Relaxed structures: Fm-3m Ag(110) on P21/m NbSe3(001)

6 cells of Ag(110) on 2 of NbSe3(001), with [1-1-1] along [010]; the film is strained by +0.8% and −1.1% in the plane and +0.3% along its normal. The learned potential PET-MAD placed the film on the substrate, for up to three pairs of terminations. DFT then relaxed up to 6 Å on each side of the interface, with the rest of the substrate held and the rest of the film rigid, and the same atoms of each slab alone.

The interface (Ag48Nb12Se36), relaxed in r2SCAN+rVV10:
96
Lattice="6.9922 0 0 0 10.082 0 0 0 38.4" pbc="T T F"
Se 2.624 0.155 6.782
Se 6.12 0.155 6.782
Se 2.62 6.798 6.993
Se 6.116 6.798 6.993
Se 0.876 3.092 7.06
Se 4.372 3.092 7.06
Nb 0.875 8.57 7.808
Nb 4.371 8.57 7.808
Nb 2.622 2.066 8.782
Nb 6.118 2.066 8.782
Se 0.874 4.028 9.192
Se 4.37 4.028 9.192
Se 2.623 7.435 9.433
Se 6.119 7.435 9.433
Se 0.877 0.34 9.684
Se 4.374 0.34 9.684
Se 2.622 2.255 11.506
Se 6.118 2.255 11.506
Se 2.622 8.713 11.914
Se 6.118 8.713 11.914
Se 0.874 5.862 12.074
Se 4.37 5.862 12.074
Nb 0.874 0.519 12.534
Nb 4.37 0.519 12.534
Nb 2.622 6.749 13.844
Nb 6.118 6.749 13.844
Se 2.622 1.4 14.297
Se 6.118 1.4 14.297
Se 0.874 4.784 14.303
Se 4.37 4.784 14.303
Se 0.874 8.593 14.595
Se 4.37 8.593 14.595
Se 2.61 6.783 16.579
Se 6.124 6.753 16.576
Se 6.111 0.502 16.783
Se 0.89 3.761 16.785
Se 4.365 3.845 16.754
Se 2.619 0.474 16.888
Nb 0.839 8.629 17.368
Nb 4.398 8.618 17.369
Nb 6.175 4.7 18.477
Nb 2.603 4.768 18.483
Se 2.602 9.452 19.17
Se 6.115 9.537 19.158
Se 0.845 6.583 19.3
Se 4.397 6.57 19.259
Se 4.399 3.127 19.568
Se 0.955 3.201 19.805
Ag 1.484 0.283 21.596
Ag 1.491 5.347 21.604
Ag 6.053 3.754 21.65
Ag 3.79 7.038 21.715
Ag 6.118 8.698 21.67
Ag 3.802 1.906 21.759
Ag 1.435 2.823 23.016
Ag 1.456 7.859 23.03
Ag 6.157 1.129 23.051
Ag 3.768 4.505 23.077
Ag 6.129 6.2 23.072
Ag 3.794 9.53 23.064
Ag 1.468 0.3 24.479
Ag 3.791 1.974 24.526
Ag 6.113 3.668 24.481
Ag 1.455 5.34 24.471
Ag 3.776 7.028 24.514
Ag 6.121 8.704 24.509
Ag 6.125 1.138 25.948
Ag 1.453 2.823 25.934
Ag 1.452 7.875 25.942
Ag 3.789 4.503 25.956
Ag 6.122 6.187 25.955
Ag 3.787 9.541 25.952
Ag 1.458 0.305 27.387
Ag 3.789 1.985 27.387
Ag 6.12 3.665 27.387
Ag 1.458 5.346 27.387
Ag 3.789 7.026 27.387
Ag 6.12 8.706 27.387
Ag 6.122 1.148 28.812
Ag 1.46 2.829 28.812
Ag 3.791 4.509 28.812
Ag 6.122 6.189 28.812
Ag 1.46 7.87 28.812
Ag 3.791 9.55 28.812
Ag 1.458 0.306 30.312
Ag 3.788 1.987 30.312
Ag 6.119 3.667 30.312
Ag 1.458 5.348 30.312
Ag 3.788 7.028 30.312
Ag 6.119 8.708 30.312
Ag 6.118 1.147 31.638
Ag 1.457 2.828 31.638
Ag 3.787 4.508 31.638
Ag 6.118 6.188 31.638
Ag 1.457 7.868 31.638
Ag 3.787 9.549 31.638

The strained slab of Fm-3m Ag(110) alone (Ag48), relaxed in r2SCAN+rVV10:
48
Lattice="6.9922 0 0 0 10.082 0 0 0 23.04" pbc="T T F"
Ag 1.457 0.31 6.543
Ag 3.787 1.991 6.545
Ag 6.112 3.678 6.543
Ag 1.452 5.357 6.544
Ag 3.788 7.03 6.544
Ag 6.117 8.713 6.544
Ag 6.118 1.153 7.869
Ag 1.455 2.832 7.865
Ag 3.783 4.511 7.871
Ag 6.116 6.194 7.875
Ag 1.457 7.873 7.871
Ag 3.788 9.551 7.871
Ag 1.457 0.311 9.373
Ag 3.787 1.991 9.374
Ag 6.117 3.67 9.374
Ag 1.456 5.35 9.375
Ag 3.786 7.031 9.375
Ag 6.118 8.713 9.374
Ag 6.117 1.148 10.795
Ag 1.455 2.828 10.794
Ag 3.786 4.509 10.795
Ag 6.116 6.189 10.796
Ag 1.454 7.87 10.796
Ag 3.785 9.55 10.796
Ag 1.454 0.307 12.245
Ag 3.785 1.987 12.245
Ag 6.116 3.667 12.245
Ag 1.454 5.348 12.245
Ag 3.785 7.028 12.245
Ag 6.116 8.709 12.245
Ag 6.118 1.15 13.671
Ag 1.457 2.831 13.671
Ag 3.788 4.511 13.671
Ag 6.118 6.191 13.671
Ag 1.457 7.872 13.671
Ag 3.788 9.552 13.671
Ag 1.454 0.309 15.171
Ag 3.785 1.989 15.171
Ag 6.116 3.669 15.171
Ag 1.454 5.35 15.171
Ag 3.785 7.03 15.171
Ag 6.116 8.71 15.171
Ag 6.115 1.149 16.497
Ag 1.453 2.83 16.497
Ag 3.784 4.51 16.497
Ag 6.115 6.19 16.497
Ag 1.453 7.871 16.497
Ag 3.784 9.551 16.497

The interface (Ag48Nb12Se36), relaxed in r2SCAN+rVV10:
96
Lattice="6.9922 0 0 0 10.082 0 0 0 38.4" pbc="T T F"
Se 2.622 1.797 6.502
Se 6.118 1.797 6.502
Se 2.619 8.768 7.134
Se 6.115 8.768 7.134
Se 0.874 5.92 7.27
Se 4.37 5.92 7.27
Nb 0.875 0.552 7.907
Nb 4.371 0.552 7.907
Nb 2.623 6.793 9.042
Nb 6.119 6.793 9.042
Se 0.878 4.829 9.441
Se 4.374 4.829 9.441
Se 2.622 1.488 9.627
Se 6.118 1.488 9.627
Se 0.876 8.611 9.839
Se 4.373 8.611 9.839
Se 2.622 6.744 11.802
Se 6.118 6.744 11.802
Se 2.622 0.472 12.094
Se 6.118 0.472 12.094
Se 0.874 3.855 12.099
Se 4.37 3.855 12.099
Nb 0.874 8.588 12.553
Nb 4.37 8.588 12.553
Nb 2.622 4.736 13.863
Nb 6.118 4.736 13.863
Se 2.622 9.475 14.322
Se 6.118 9.475 14.322
Se 0.874 6.624 14.483
Se 4.37 6.624 14.483
Se 0.874 3 14.89
Se 4.37 3 14.89
Se 2.606 5.001 16.797
Se 6.141 4.969 16.772
Se 4.378 7.938 16.983
Se 2.639 1.293 17.064
Se 0.882 8.193 17.101
Se 6.115 1.251 17.229
Nb 0.891 3.18 17.635
Nb 4.361 3.216 17.649
Nb 2.447 7.043 18.636
Nb 6.215 7.021 18.649
Se 2.628 2.176 19.389
Se 6.132 2.223 19.412
Se 0.88 5.158 19.516
Se 4.371 5.246 19.505
Se 4.295 8.711 19.523
Se 0.686 8.381 20.375
Ag 0.29 1.007 21.827
Ag 4.928 4.344 21.903
Ag 0.281 6.007 21.94
Ag 2.776 7.624 21.858
Ag 2.618 2.688 21.967
Ag 4.957 9.427 21.981
Ag 2.625 0.16 23.316
Ag 4.968 1.845 23.298
Ag 0.281 3.51 23.276
Ag 2.634 5.188 23.331
Ag 0.329 8.544 23.289
Ag 4.98 6.862 23.361
Ag 0.306 0.994 24.733
Ag 2.632 2.677 24.79
Ag 4.978 4.338 24.77
Ag 0.311 6.024 24.776
Ag 2.646 7.715 24.751
Ag 4.977 9.405 24.781
Ag 2.639 0.154 26.216
Ag 4.976 1.833 26.215
Ag 0.313 3.5 26.208
Ag 2.643 5.192 26.223
Ag 4.976 6.872 26.237
Ag 0.316 8.562 26.188
Ag 0.314 0.992 27.662
Ag 2.644 2.672 27.662
Ag 4.975 4.353 27.662
Ag 0.314 6.033 27.662
Ag 2.644 7.713 27.662
Ag 4.975 9.394 27.662
Ag 2.647 0.155 29.087
Ag 4.978 1.836 29.087
Ag 0.316 3.516 29.087
Ag 2.647 5.196 29.087
Ag 4.978 6.877 29.087
Ag 0.316 8.557 29.087
Ag 0.313 0.994 30.587
Ag 2.644 2.674 30.587
Ag 4.975 4.355 30.587
Ag 0.313 6.035 30.587
Ag 2.644 7.715 30.587
Ag 4.975 9.396 30.587
Ag 2.643 0.154 31.913
Ag 4.974 1.835 31.913
Ag 0.312 3.515 31.913
Ag 2.643 5.195 31.913
Ag 4.974 6.875 31.913
Ag 0.312 8.556 31.913
